Relaxed surfaces of SnSrTe2 (P4/mmm)

Miller indices refer to the conventional cell with roughly a = 4.6 Å, c = 6.5 Å. A slab's termination, or an adsorbate's site, needn't be the most stable one. Unless it was free, the lattice is the bulk crystal's, which may come from another functional.

A (001) slab (2 Sn, 2 Sr and 4 Te atoms), relaxed in r2SCAN with the first 4 atoms held:
8
Lattice="4.6332 0 0 0 4.6332 0 0 0 25.2481" pbc="T T F"
Te 0 0 10.983
Sr 2.317 2.317 10.983
Sn 0 0 14.265
Te 2.317 2.317 14.265
Te 2.317 2.317 7.735
Sn 0 0 7.943
Sr 2.317 2.317 17.453
Te 0 0 17.551

A (110) slab (5 Sn, 5 Sr and 10 Te atoms), relaxed in r2SCAN with the first 4 atoms held:
20
Lattice="6.5654 0 0 0 6.5523 0 0 0 28.5046" pbc="T T F"
Sn 0 0 14.252
Te 3.283 0 14.252
Te 0 3.276 14.252
Sr 3.283 3.276 14.252
Te 3.283 0 7.577
Sr 3.283 3.276 7.709
Te 0 3.276 7.843
Sn 0 0 7.999
Sr 3.283 0 10.899
Sn 0 3.276 10.898
Te 0 0 10.981
Te 3.283 3.276 10.953
Te 0 0 17.523
Sr 3.283 0 17.605
Sn 0 3.276 17.607
Te 3.283 3.276 17.552
Sn 0 0 20.505
Te 0 3.276 20.662
Sr 3.283 3.276 20.795
Te 3.283 0 20.928

A (001) slab (4 Sn, 4 Sr and 8 Te atoms), relaxed in r2SCAN with the first 4 atoms held:
16
Lattice="4.6332 0 0 0 9.2663 0 0 0 28.5308" pbc="T T F"
Sn 0 0 14.265
Te 2.317 2.317 14.265
Sn 0 4.633 14.265
Te 2.317 6.95 14.265
Sn 0 8.588 7.559
Te 2.317 6.737 7.66
Te 0 0.106 10.497
Sr 2.317 7.03 10.898
Sr 2.317 2.401 11.031
Te 0 4.687 11.286
Te 0 0.054 17.245
Sr 2.317 7.034 17.5
Sr 2.317 2.397 17.633
Te 0 4.739 18.034
Te 2.317 2.104 20.871
Sn 0 3.955 20.972

A (114) slab (7 Sn, 7 Sr and 14 Te atoms), relaxed in r2SCAN with the first 12 atoms held:
28
Lattice="6.5523 0 0 0 14.6572 0 0 0 27.1398" pbc="T T F"
Te 0 5.87 12.102
Sn 3.276 5.87 12.102
Sr 0 13.199 12.102
Te 3.276 13.199 12.102
Sn 0 2.941 13.57
Te 3.276 2.941 13.57
Te 0 10.269 13.57
Sr 3.276 10.269 13.57
Te 0 0.012 15.037
Sn 3.276 0.012 15.037
Sr 0 7.34 15.037
Te 3.276 7.34 15.037
Te 3.276 14.421 7.814
Sn 0 14.413 8.156
Te 0 11.72 9.187
Sn 3.276 11.972 9.302
Sr 3.276 1.434 10.587
Te 0 1.52 10.61
Te 3.276 8.522 10.763
Sn 0 8.722 10.992
Sr 3.276 4.4 16.384
Te 0 4.417 16.53
Te 3.276 11.886 16.474
Sn 0 12.143 16.646
Sr 0 1.482 17.904
Te 3.276 1.534 17.98
Sr 3.276 13.296 19.251
Te 0 13.225 19.488

A (210) slab (14 Sn, 14 Sr and 28 Te atoms), relaxed in r2SCAN with the first 20 atoms held:
56
Lattice="10.3601 0 0 0 13.1308 0 0 0 29.9041" pbc="T T F"
Te 5.18 0 12.88
Sr 5.18 3.283 12.88
Te 5.18 6.565 12.88
Sr 5.18 9.848 12.88
Sn 8.288 0 13.916
Te 8.288 3.283 13.916
Sn 8.288 6.565 13.916
Te 8.288 9.848 13.916
Te 1.036 0 14.952
Sr 1.036 3.283 14.952
Te 1.036 6.565 14.952
Sr 1.036 9.848 14.952
Sn 4.144 0 15.988
Te 4.144 3.283 15.988
Sn 4.144 6.565 15.988
Te 4.144 9.848 15.988
Te 7.252 0 17.024
Sr 7.252 3.283 17.024
Te 7.252 6.565 17.024
Sr 7.252 9.848 17.024
Te 10.351 10.261 7.567
Sn 0.187 12.984 8.079
Sr 2.995 9.931 8.718
Te 3.08 0.095 8.754
Sr 3.26 3.349 8.797
Te 3.059 6.569 8.86
Te 6.238 3.522 9.681
Te 6.11 10.026 9.715
Sn 5.867 6.452 9.954
Sn 6.006 12.904 10.024
Sr 9.251 9.858 10.641
Te 9.323 0.042 10.885
Sr 9.228 3.355 10.861
Te 9.316 6.582 11.024
Te 2.018 3.418 11.743
Sn 1.904 6.444 11.708
Te 2.022 10.002 11.831
Sn 1.975 12.978 11.975
Sn 0.097 6.412 17.929
Te 0.05 3.436 18.073
Te 0.054 9.983 18.161
Sn 0.168 13.009 18.196
Te 3.116 0.017 18.88
Te 3.109 6.608 19.019
Sr 3.204 9.92 19.043
Sr 3.181 3.293 19.263
Sn 6.426 6.338 19.88
Sn 6.565 13.018 19.95
Te 6.323 3.46 20.19
Te 6.194 10.088 20.224
Te 9.373 0.003 21.044
Te 9.352 6.66 21.15
Sr 9.172 9.914 21.107
Sr 9.438 3.365 21.186
Sn 1.885 6.419 21.825
Te 2.081 3.696 22.337
